Relaxed structures: Fm-3m Ag(111) on Fm-3m K2Se(111)

13 cells of Ag(111) on 4 of K2Se(111), with [4-1-3] along [10-1]; the film is strained by +3.8% and +3.8% in the plane and −2.8% along its normal. The learned potential PET-MAD placed the film on the substrate, for up to three pairs of terminations. DFT then relaxed up to 6 Å on each side of the interface, with the rest of the substrate held and the rest of the film rigid, and the same atoms of each slab alone.

The interface (Ag65K40Se20), relaxed in r2SCAN+rVV10:
125
Lattice="10.7991 0 0 -5.3996 9.3523 0 0 0 44.8" pbc="T T F"
K 2.698 1.564 6.865
K 8.097 1.564 6.865
K -0.002 6.24 6.865
K 5.398 6.24 6.865
Se 0 3.121 7.941
Se 5.4 3.121 7.941
Se -2.699 7.797 7.941
Se 2.7 7.797 7.941
K 0.006 0.008 9.072
K 5.405 0.008 9.072
K -2.694 4.685 9.072
K 2.705 4.685 9.072
K 0 3.117 11.26
K 5.4 3.117 11.26
K -2.7 7.794 11.26
K 2.7 7.794 11.26
Se 0 0 12.362
Se 5.4 0 12.362
Se -2.7 4.676 12.362
Se 2.7 4.676 12.362
K 2.7 1.559 13.464
K 8.099 1.559 13.464
K 0 6.235 13.464
K 5.4 6.235 13.464
K 0 0 15.668
K 5.4 0 15.668
K -2.7 4.676 15.668
K 2.7 4.676 15.668
Se 2.7 1.559 16.771
Se 8.099 1.559 16.771
Se 0 6.235 16.771
Se 5.4 6.235 16.771
K 0 3.117 17.873
K 5.4 3.117 17.873
K -2.7 7.794 17.873
K 2.7 7.794 17.873
K 2.7 1.559 20.077
K 8.099 1.559 20.077
K 0 6.235 20.077
K 5.4 6.235 20.077
Se 0 3.117 21.179
Se 5.4 3.117 21.179
Se -2.7 7.794 21.179
Se 2.7 7.794 21.179
K 2.711 4.678 22.231
K 8.1 4.664 22.231
K 5.398 9.348 22.175
K 5.39 0.002 22.252
K 0.021 3.108 24.473
K 5.401 3.093 24.53
K -2.702 7.748 24.493
K 2.673 7.78 24.491
Se 5.388 9.327 25.382
Se 8.127 4.609 25.503
Se 2.734 4.689 25.502
Se -0.06 9.336 25.558
K 2.625 1.544 26.139
K 8.123 1.498 26.139
K 5.435 6.248 26.133
K 0.012 6.197 26.204
Ag 4.769 0.171 28.589
Ag 8.436 3.871 28.658
Ag 3.386 5.198 28.674
Ag -0.261 1.64 28.802
Ag 5.531 3.085 28.83
Ag 4.274 8.153 28.806
Ag -3.621 8.812 28.824
Ag 0.534 4.45 28.891
Ag -1.582 6.729 28.913
Ag 1.446 7.411 28.889
Ag 7.592 0.915 29.007
Ag 2.644 2.38 28.999
Ag 6.385 5.947 28.979
Ag 3.082 0.616 31.064
Ag 5.865 1.384 31.088
Ag 8.885 2.172 31.074
Ag 0.949 2.808 31.136
Ag 3.903 3.621 31.104
Ag 6.82 4.218 31.093
Ag -1.135 4.996 31.081
Ag 1.797 5.686 31.083
Ag 4.64 6.426 31.061
Ag -3.206 7.17 31.145
Ag -0.259 7.901 31.077
Ag 2.655 8.581 31.14
Ag -5.269 9.313 31.088
Ag 9.292 0.452 33.359
Ag 1.4 1.171 33.359
Ag 4.308 1.891 33.359
Ag 7.215 2.61 33.359
Ag -0.676 3.329 33.359
Ag 2.231 4.049 33.359
Ag 5.138 4.768 33.359
Ag -2.753 5.488 33.359
Ag 0.154 6.207 33.359
Ag 3.062 6.926 33.359
Ag 5.969 7.646 33.359
Ag -1.923 8.365 33.359
Ag 0.985 9.085 33.359
Ag 4.726 0.211 35.64
Ag 7.634 0.931 35.64
Ag -0.258 1.65 35.64
Ag 2.65 2.369 35.64
Ag 5.557 3.089 35.64
Ag 8.464 3.808 35.64
Ag 0.573 4.528 35.64
Ag 3.48 5.247 35.64
Ag 6.388 5.966 35.64
Ag -1.504 6.686 35.64
Ag 1.403 7.405 35.64
Ag 4.311 8.125 35.64
Ag -3.581 8.844 35.64
Ag 3.063 0.692 37.921
Ag 5.971 1.411 37.921
Ag 8.878 2.13 37.921
Ag 0.986 2.85 37.921
Ag 3.894 3.569 37.921
Ag 6.801 4.288 37.921
Ag -1.09 5.008 37.921
Ag 1.817 5.727 37.921
Ag 4.725 6.447 37.921
Ag -3.167 7.166 37.921
Ag -0.26 7.886 37.921
Ag 2.648 8.605 37.921
Ag -5.244 9.324 37.921

The strained slab of Fm-3m Ag(111) alone (Ag65), relaxed in r2SCAN+rVV10:
65
Lattice="10.7991 0 0 -5.3996 9.3523 0 0 0 22.4" pbc="T T F"
Ag 4.691 0.196 6.687
Ag 7.601 0.911 6.687
Ag -0.292 1.637 6.686
Ag 2.615 2.356 6.686
Ag 5.523 3.072 6.687
Ag 8.43 3.79 6.687
Ag 0.537 4.512 6.687
Ag 3.446 5.233 6.687
Ag 6.353 5.951 6.687
Ag -1.54 6.67 6.687
Ag 1.368 7.389 6.687
Ag 4.275 8.112 6.687
Ag -3.616 8.83 6.687
Ag 3.028 0.671 8.934
Ag 5.937 1.389 8.934
Ag 8.844 2.108 8.934
Ag 0.952 2.828 8.934
Ag 3.86 3.548 8.934
Ag 6.768 4.267 8.934
Ag -1.125 4.986 8.934
Ag 1.783 5.705 8.934
Ag 4.691 6.426 8.934
Ag -3.201 7.146 8.934
Ag -0.294 7.863 8.934
Ag 2.612 8.582 8.935
Ag -5.279 9.304 8.934
Ag 9.27 0.438 11.197
Ag 1.378 1.158 11.197
Ag 4.286 1.877 11.197
Ag 7.193 2.597 11.197
Ag -0.699 3.316 11.197
Ag 2.209 4.035 11.197
Ag 5.116 4.755 11.197
Ag -2.775 5.474 11.197
Ag 0.132 6.194 11.197
Ag 3.04 6.913 11.197
Ag 5.947 7.633 11.197
Ag -1.945 8.352 11.197
Ag 0.963 9.071 11.197
Ag 4.704 0.198 13.477
Ag 7.612 0.917 13.477
Ag -0.28 1.637 13.477
Ag 2.627 2.356 13.477
Ag 5.535 3.075 13.477
Ag 8.442 3.795 13.477
Ag 0.551 4.514 13.477
Ag 3.458 5.234 13.477
Ag 6.366 5.953 13.477
Ag -1.526 6.673 13.477
Ag 1.381 7.392 13.477
Ag 4.289 8.111 13.477
Ag -3.603 8.831 13.477
Ag 3.041 0.678 15.758
Ag 5.949 1.398 15.758
Ag 8.856 2.117 15.758
Ag 0.964 2.836 15.758
Ag 3.872 3.556 15.758
Ag 6.779 4.275 15.758
Ag -1.113 4.995 15.758
Ag 1.795 5.714 15.758
Ag 4.702 6.434 15.758
Ag -3.189 7.153 15.758
Ag -0.282 7.872 15.758
Ag 2.626 8.592 15.758
Ag -5.266 9.311 15.758
